Relaxed structures from a DFT study of Al(EtCp)Cl adsorbed on Al/Ir-terminated IrAl(110)

They can include metastable forms and reference structures, such as a clean host or a free molecule. Learned potentials proposed many of the starting structures, and made any amorphous part.

A slab (Al33C7ClH9Ir32), relaxed in rev-vdW-DF2 with the first 32 atoms held:
82
Lattice="10.4141 0 0 -3.4714 9.8185 0 0 0 25" pbc="T T F"
Ir 0.868 1.227 6
Al 3.471 1.227 6
Ir 6.075 1.227 6
Al 8.678 1.227 6
Al 0 3.682 6
Ir 2.603 3.682 6
Al 5.207 3.682 6
Ir 7.81 3.682 6
Ir -0.868 6.136 6
Al 1.736 6.136 6
Ir 4.339 6.136 6
Al 6.943 6.136 6
Al -1.736 8.591 6
Ir 0.868 8.591 6
Al 3.471 8.591 6
Ir 6.075 8.591 6
Al 0 0 8.126
Ir 2.603 0 8.126
Al 5.207 0 8.126
Ir 7.81 0 8.126
Ir -0.868 2.455 8.126
Al 1.736 2.455 8.126
Ir 4.339 2.455 8.126
Al 6.943 2.455 8.126
Al -1.736 4.909 8.126
Ir 0.868 4.909 8.126
Al 3.471 4.909 8.126
Ir 6.075 4.909 8.126
Ir -2.603 7.364 8.126
Al 0 7.364 8.126
Ir 2.603 7.364 8.126
Al 5.207 7.364 8.126
Ir 0.874 1.224 10.198
Ir 6.041 1.243 10.225
Al -0.005 3.671 10.245
Ir 2.627 3.66 10.233
Ir 7.786 3.708 10.222
Ir -0.859 6.128 10.2
Ir 4.366 6.121 10.233
Ir 0.877 8.588 10.204
Al 3.481 8.597 10.244
Ir 6.078 8.589 10.195
Al 3.47 1.217 10.301
Al 8.684 1.225 10.273
Al 5.207 3.673 10.3
Al 1.736 6.138 10.295
Al 6.956 6.147 10.296
Al -1.735 8.587 10.254
Ir -0.849 2.478 12.271
Ir 0.864 4.901 12.326
Ir -2.588 7.404 12.286
Ir 2.611 7.373 12.329
Ir -0.9 9.786 12.283
Ir 4.321 9.795 12.269
Al 7.018 2.403 12.392
Al 3.483 4.897 12.428
Ir 6.077 4.866 12.415
Al 10.385 0.013 12.524
Al 1.729 2.454 12.463
Ir 4.37 2.466 12.459
Al -1.7 4.953 12.492
Al -0.01 7.362 12.493
Al 5.212 7.375 12.472
Al 1.715 9.778 12.488
Al 2.063 5.908 14.297
C 6.143 3.974 14.441
C 5.279 2.748 14.474
C 5.271 5.129 14.465
C 3.892 3.155 14.587
H 2.941 0.361 14.71
C 3.84 4.68 14.696
H 7.12 3.965 14.932
H 5.607 6.059 14.93
H 5.652 1.841 14.956
H 1.857 2.632 15.108
C 2.887 2.417 15.457
C 3.072 0.92 15.658
H 3.58 4.931 15.747
H 4.068 0.672 16.057
Cl 1.311 6.426 16.232
H 2.324 0.536 16.366
H 2.941 2.911 16.448

A slab (Al33C7ClH9Ir32), relaxed in rev-vdW-DF2 with the first 32 atoms held:
82
Lattice="10.4141 0 0 -3.4714 9.8185 0 0 0 25" pbc="T T F"
Ir 0.868 1.227 6
Al 3.471 1.227 6
Ir 6.075 1.227 6
Al 8.678 1.227 6
Al 0 3.682 6
Ir 2.603 3.682 6
Al 5.207 3.682 6
Ir 7.81 3.682 6
Ir -0.868 6.136 6
Al 1.736 6.136 6
Ir 4.339 6.136 6
Al 6.943 6.136 6
Al -1.736 8.591 6
Ir 0.868 8.591 6
Al 3.471 8.591 6
Ir 6.075 8.591 6
Al 0 0 8.126
Ir 2.603 0 8.126
Al 5.207 0 8.126
Ir 7.81 0 8.126
Ir -0.868 2.455 8.126
Al 1.736 2.455 8.126
Ir 4.339 2.455 8.126
Al 6.943 2.455 8.126
Al -1.736 4.909 8.126
Ir 0.868 4.909 8.126
Al 3.471 4.909 8.126
Ir 6.075 4.909 8.126
Ir -2.603 7.364 8.126
Al 0 7.364 8.126
Ir 2.603 7.364 8.126
Al 5.207 7.364 8.126
Al 3.47 1.217 10.245
Ir 6.099 1.207 10.233
Ir 0.843 1.254 10.223
Ir 2.612 3.673 10.202
Ir 7.839 3.667 10.232
Ir -0.863 6.133 10.195
Ir 4.349 6.131 10.201
Al 6.952 6.144 10.243
Ir 0.872 8.588 10.197
Ir 6.041 8.606 10.221
Al 8.686 1.228 10.296
Al 0.013 3.69 10.304
Al 5.205 3.681 10.297
Al 1.739 6.135 10.253
Al -1.731 8.588 10.274
Al 3.466 8.574 10.299
Ir 2.621 0.028 12.269
Ir 4.335 2.443 12.332
Ir 6.083 4.917 12.326
Ir 0.89 4.959 12.285
Ir 2.566 7.33 12.286
Ir 7.793 7.338 12.269
Ir 7.853 0.012 12.415
Al 6.96 2.448 12.427
Ir 9.544 2.416 12.442
Al -3.396 9.766 12.389
Al 1.767 2.501 12.496
Al -1.731 4.918 12.463
Al 3.466 4.914 12.505
Al 5.175 7.316 12.491
Al -0.026 7.384 12.536
Al 1.729 9.808 12.473
Al 5.541 3.45 14.3
C 8.726 0.249 14.44
C 7.346 0.688 14.47
C 9.592 1.473 14.458
C 8.744 2.646 14.554
C 7.293 2.189 14.694
H 6.583 0.061 14.939
H 0.156 1.438 14.947
H 5.589 9.151 14.932
H -0.182 4.103 15.082
H 8.581 4.738 15.09
C -1.22 3.853 15.355
H 6.982 2.355 15.746
Cl 4.838 4.005 16.243
C 9.092 3.624 16.87
H -0.753 2.731 17.172
H 8.051 3.499 17.202
H -0.905 4.487 17.407
